Relaxed structures from a DFT study of O3 adsorbed on fluorinated anatase TiO2(101), with 5.2 terminal F and 5.2 bridging F per nm²

They can include metastable forms and reference structures, such as a clean host or a free molecule. Learned potentials proposed many of the starting structures, and made any amorphous part.

A slab (F24O87Ti48), relaxed in r2SCAN+rVV10 with the first 42 atoms held:
159
Lattice="11.3252 0 0 0 10.2475 0 0 0 32" pbc="T T F"
F 3.767 3.546 5.002
F 7.538 3.544 5.002
F 11.314 3.545 5
F 1.879 8.669 5.002
F 5.65 8.667 5.001
F 9.429 8.669 5.001
F 3.764 1.224 6.089
F 7.542 1.224 6.09
F 11.317 1.224 6.089
F 1.877 6.347 6.089
F 5.652 6.347 6.089
F 9.429 6.348 6.089
Ti 3.766 3.128 6.697
Ti 7.542 3.128 6.697
Ti 11.317 3.127 6.695
Ti 1.878 8.25 6.697
Ti 5.652 8.25 6.696
Ti 9.428 8.251 6.696
O 1.878 3.411 6.979
O 5.653 3.412 6.982
O 9.428 3.411 6.98
O 3.765 8.535 6.982
O 7.541 8.535 6.98
O 11.316 8.536 6.98
O 3.765 4.921 7.495
O 7.541 4.921 7.494
O 11.316 4.92 7.494
O 1.878 10.044 7.495
O 5.653 10.044 7.493
O 9.428 10.045 7.494
Ti 3.766 0.142 7.724
Ti 7.541 0.141 7.724
Ti 11.317 0.142 7.724
Ti 1.879 5.265 7.725
Ti 5.654 5.265 7.725
Ti 9.43 5.266 7.725
O 3.767 1.957 8.402
O 7.542 1.957 8.403
O 11.316 1.958 8.403
O 1.879 7.081 8.402
O 5.655 7.081 8.403
O 9.43 7.081 8.403
O 1.878 4.925 9.568
O 5.653 4.925 9.568
O 9.429 4.925 9.567
O 3.766 10.049 9.568
O 7.54 10.048 9.568
O 11.316 10.049 9.567
Ti 3.766 1.676 10.265
Ti 7.541 1.676 10.264
Ti 11.316 1.676 10.264
Ti 1.879 6.8 10.265
Ti 5.654 6.8 10.265
Ti 9.429 6.8 10.265
O 1.879 2.019 10.468
O 5.654 2.019 10.469
O 9.429 2.018 10.469
O 3.766 7.144 10.467
O 7.542 7.143 10.468
O 11.317 7.143 10.468
O 3.766 3.508 11.024
O 7.541 3.509 11.023
O 11.316 3.509 11.024
O 1.879 8.633 11.025
O 5.654 8.632 11.026
O 9.429 8.633 11.025
Ti 1.879 3.855 11.222
Ti 5.654 3.854 11.221
Ti 9.429 3.854 11.221
Ti 3.766 8.979 11.222
Ti 7.541 8.979 11.222
Ti 11.317 8.979 11.222
O 3.766 0.588 11.907
O 7.541 0.589 11.907
O 11.317 0.589 11.907
O 1.88 5.713 11.907
O 5.653 5.713 11.906
O 9.429 5.712 11.906
O 1.878 3.556 13.095
O 5.655 3.555 13.093
O 9.428 3.555 13.093
O 3.766 8.678 13.097
O 7.542 8.679 13.095
O 11.317 8.679 13.095
Ti 3.766 0.285 13.775
Ti 7.541 0.286 13.775
Ti 11.317 0.286 13.775
Ti 1.879 5.41 13.774
Ti 5.654 5.411 13.773
Ti 9.429 5.411 13.774
O 1.879 0.632 13.979
O 5.654 0.633 13.977
O 9.429 0.634 13.977
O 3.766 5.759 13.976
O 7.541 5.759 13.976
O 11.317 5.759 13.976
O 3.766 2.122 14.531
O 7.541 2.121 14.54
O 11.317 2.122 14.538
O 1.879 7.246 14.54
O 5.654 7.245 14.54
O 9.429 7.245 14.539
Ti 1.88 2.458 14.749
Ti 5.652 2.457 14.748
Ti 9.429 2.46 14.746
Ti 7.541 7.583 14.749
Ti 3.766 7.583 14.75
Ti 11.317 7.583 14.75
O 1.881 4.347 15.431
O 5.651 4.346 15.427
O 9.43 4.347 15.426
O 3.768 9.47 15.434
O 7.539 9.471 15.431
O 11.316 9.47 15.431
O 1.889 2.188 16.607
O 5.642 2.189 16.608
O 9.431 2.193 16.608
O 3.766 7.313 16.613
O 7.541 7.315 16.609
O 11.318 7.314 16.61
Ti 1.877 4.03 17.26
Ti 5.655 4.035 17.256
Ti 9.43 4.036 17.258
Ti 3.765 9.155 17.265
Ti 7.541 9.16 17.263
Ti 11.317 9.159 17.263
O 3.766 4.353 17.528
O 7.544 4.374 17.497
O 11.315 4.374 17.502
O 1.88 9.49 17.515
O 5.652 9.49 17.52
O 9.428 9.488 17.514
O 3.766 0.754 18.046
O 7.541 0.756 18.022
O 11.316 0.755 18.027
O 1.883 5.876 18.037
O 5.651 5.878 18.023
O 9.428 5.88 18.038
Ti 1.878 1.034 18.338
Ti 5.651 1.037 18.331
Ti 9.428 1.036 18.323
Ti 3.766 6.153 18.33
Ti 7.542 6.159 18.323
Ti 11.317 6.159 18.328
F 1.823 2.934 18.902
F 5.71 2.944 18.901
F 9.427 2.942 18.904
F 3.764 8.055 18.913
F 7.541 8.061 18.908
F 11.318 8.062 18.909
F 1.863 0.596 20.026
F 5.678 0.62 20.027
F 9.424 0.618 20.017
F 3.789 5.722 20.027
F 7.522 5.725 20.015
F 11.318 5.732 20.02
O 3.635 2.82 20.964
O 4.666 3.284 21.526
O 4.51 3.992 22.546
